Relaxed surfaces of Ag2Al7 (P-31m)

Miller indices refer to the conventional cell with roughly a = 4.9 Å, c = 7.3 Å. A slab's termination, or an adsorbate's site, needn't be the most stable one. Unless it was free, the lattice is the bulk crystal's, which may come from another functional.

A (0001) slab (4 Ag and 14 Al atoms), relaxed in r2SCAN with the first 6 atoms held:
18
Lattice="4.9451 0 0 -2.4726 4.2826 0 0 0 25.8865" pbc="T T F"
Al 3.295 0 11.782
Al 0.825 1.429 11.782
Al -1.647 2.853 11.782
Al 0 0 14.105
Ag 2.473 1.428 14.105
Ag 0 2.855 14.105
Al 0 0 7.155
Ag 2.473 1.428 7.242
Ag 0 2.855 7.242
Al 1.645 0 9.506
Al -0.822 1.424 9.506
Al 1.65 2.858 9.506
Al 1.65 0 16.406
Al -0.825 1.429 16.406
Al 1.647 2.853 16.406
Al 3.301 0 18.689
Al 0.822 1.424 18.689
Al -1.65 2.858 18.689

A (2-1-12) slab (24 Ag and 84 Al atoms), relaxed in r2SCAN:
108
Lattice="8.5652 0 0 0 16.986 0 0 0 26.4612" pbc="T T F"
Ag 1.494 1.03 7.258
Ag 7.071 1.03 7.258
Al 4.283 1.174 7.273
Al 0 7.479 7.931
Al 2.858 7.471 7.873
Al 5.707 7.471 7.873
Al 0 15.921 7.951
Al 2.893 15.9 7.975
Al 5.672 15.9 7.975
Al 1.416 5.164 8.532
Al 4.283 5.178 8.514
Al 7.149 5.164 8.532
Al 4.283 13.628 8.637
Al 1.434 13.67 8.637
Al 7.131 13.67 8.637
Al 0 2.787 8.746
Ag 2.838 2.883 8.972
Ag 5.727 2.883 8.972
Ag 2.808 11.39 9.203
Ag 5.757 11.39 9.203
Al 0 11.422 9.255
Al 1.418 9.088 9.743
Al 4.283 9.098 9.721
Al 7.147 9.088 9.743
Al 1.424 0.515 9.934
Al 4.283 0.501 9.937
Al 7.141 0.515 9.934
Al 0 6.667 10.512
Al 2.85 6.684 10.475
Al 5.715 6.684 10.475
Al 0 15.169 10.63
Al 2.848 15.151 10.639
Al 5.718 15.151 10.639
Al 4.283 4.288 11.13
Ag 1.438 4.249 11.158
Ag 7.127 4.249 11.158
Al 4.283 12.809 11.337
Ag 1.424 12.807 11.367
Ag 7.141 12.807 11.367
Al 2.868 1.949 11.877
Al 5.697 1.949 11.877
Al 0 1.965 11.856
Al 0 10.46 11.92
Al 2.867 10.469 11.901
Al 5.698 10.469 11.901
Al 1.437 8.15 12.411
Al 4.283 8.154 12.393
Al 7.128 8.15 12.411
Al 1.432 16.62 12.581
Al 4.283 16.59 12.595
Al 7.133 16.62 12.581
Al 0 5.726 13.137
Ag 2.864 5.761 13.127
Ag 5.701 5.761 13.127
Ag 2.864 14.25 13.334
Ag 5.701 14.25 13.334
Al 0 14.284 13.325
Al 1.432 3.39 13.88
Al 4.283 3.42 13.866
Al 7.133 3.39 13.88
Al 1.437 11.86 14.05
Al 7.128 11.86 14.05
Al 4.283 11.856 14.068
Al 0 9.55 14.541
Al 0 1.06 14.606
Al 2.868 1.076 14.584
Al 5.697 1.076 14.584
Al 2.867 9.541 14.56
Al 5.698 9.541 14.56
Ag 1.424 7.203 15.094
Al 4.283 7.201 15.124
Ag 7.141 7.203 15.094
Al 4.283 15.722 15.331
Ag 1.438 15.761 15.303
Ag 7.127 15.761 15.303
Al 0 4.842 15.831
Al 2.848 4.859 15.823
Al 5.718 4.859 15.823
Al 0 13.343 15.949
Al 2.85 13.326 15.986
Al 5.715 13.326 15.986
Al 1.424 2.509 16.527
Al 4.283 2.524 16.524
Al 7.141 2.509 16.527
Al 1.418 10.922 16.718
Al 4.283 10.913 16.741
Al 7.147 10.922 16.718
Al 0 8.589 17.206
Ag 2.808 8.62 17.258
Ag 5.757 8.62 17.258
Ag 2.838 0.142 17.489
Ag 5.727 0.142 17.489
Al 0 0.237 17.716
Al 1.434 6.34 17.824
Al 7.131 6.34 17.824
Al 4.283 6.382 17.824
Al 1.416 14.846 17.929
Al 4.283 14.833 17.947
Al 7.149 14.846 17.929
Al 0 4.09 18.511
Al 2.893 4.111 18.486
Al 5.672 4.111 18.486
Al 0 12.531 18.53
Al 2.858 12.539 18.588
Al 5.707 12.539 18.588
Al 4.283 1.85 19.188
Ag 1.494 1.995 19.203
Ag 7.071 1.995 19.203
